Relaxed structures: Fm-3m LaH2(110) on F-43m GaAs(110)

1 cell of LaH2(110) on 1 of GaAs(110), with [1-10] along [1-10]; the film is strained by +0.0% and +0.0% in the plane and +0.1% along its normal. The learned potential PET-MAD placed the film on the substrate, for up to three pairs of terminations. DFT then relaxed up to 6 Å on each side of the interface, with the rest of the substrate held and the rest of the film rigid, and the same atoms of each slab alone.

The interface (12 As, 12 Ga, 12 H and 6 La atoms), relaxed in r2SCAN+rVV10:
42
Lattice="3.9949 0 0 0 5.6497 0 0 0 48" pbc="T T F"
As 3.987 1.229 7.325
Ga 1.99 2.421 7.994
Ga 3.994 0.015 9.479
As 1.995 4.246 9.579
As 3.994 1.387 11.544
Ga 1.997 2.811 11.576
Ga 0 0 13.558
As 1.998 4.237 13.558
As 0 1.412 15.555
Ga 1.998 2.825 15.555
Ga 0 0 17.553
As 1.998 4.237 17.553
As 0 1.412 19.55
Ga 1.998 2.825 19.55
Ga 0 0 21.548
As 1.998 4.237 21.548
As 0 1.412 23.545
Ga 1.998 2.825 23.545
As 2 4.245 25.523
Ga 0.003 5.648 25.561
Ga 2.004 2.797 27.473
As 0.006 1.4 27.597
As 2.004 4.291 29.376
Ga 0.007 0.045 29.704
H 2.004 1.504 30.861
La 0.01 2.722 30.974
La 2.01 5.614 32.615
H 1.965 3.038 32.657
H 0.005 4.345 32.806
H 0.012 1.3 32.864
H 2.054 1.365 34.669
La 0.073 2.842 34.724
H 2.056 4.288 34.73
La 2.062 0.018 36.684
H 0.06 1.447 36.678
H 0.062 4.239 36.679
H 2.057 1.457 38.677
La 0.062 2.844 38.726
H 2.054 4.232 38.676
La 2.066 0.023 40.466
H 0.062 1.335 40.698
H 0.066 4.351 40.701

The strained slab of Fm-3m LaH2(110) alone (12 H and 6 La atoms), relaxed in r2SCAN+rVV10:
18
Lattice="3.9949 0 0 0 5.6497 0 0 0 23.04" pbc="T T F"
H 2.082 1.472 6.54
H 2.082 4.132 6.541
La 0.084 2.803 6.707
H 0.082 1.375 8.518
H 0.082 4.229 8.519
La 2.08 5.627 8.499
H 2.08 1.371 10.532
La 0.083 2.801 10.53
H 2.08 4.231 10.532
H 0.081 1.404 12.512
H 0.083 4.196 12.513
La 2.083 5.625 12.518
H 2.078 1.415 14.511
H 2.075 4.189 14.51
La 0.083 2.801 14.56
La 2.087 5.63 16.3
H 0.083 1.293 16.531
H 0.087 4.309 16.535
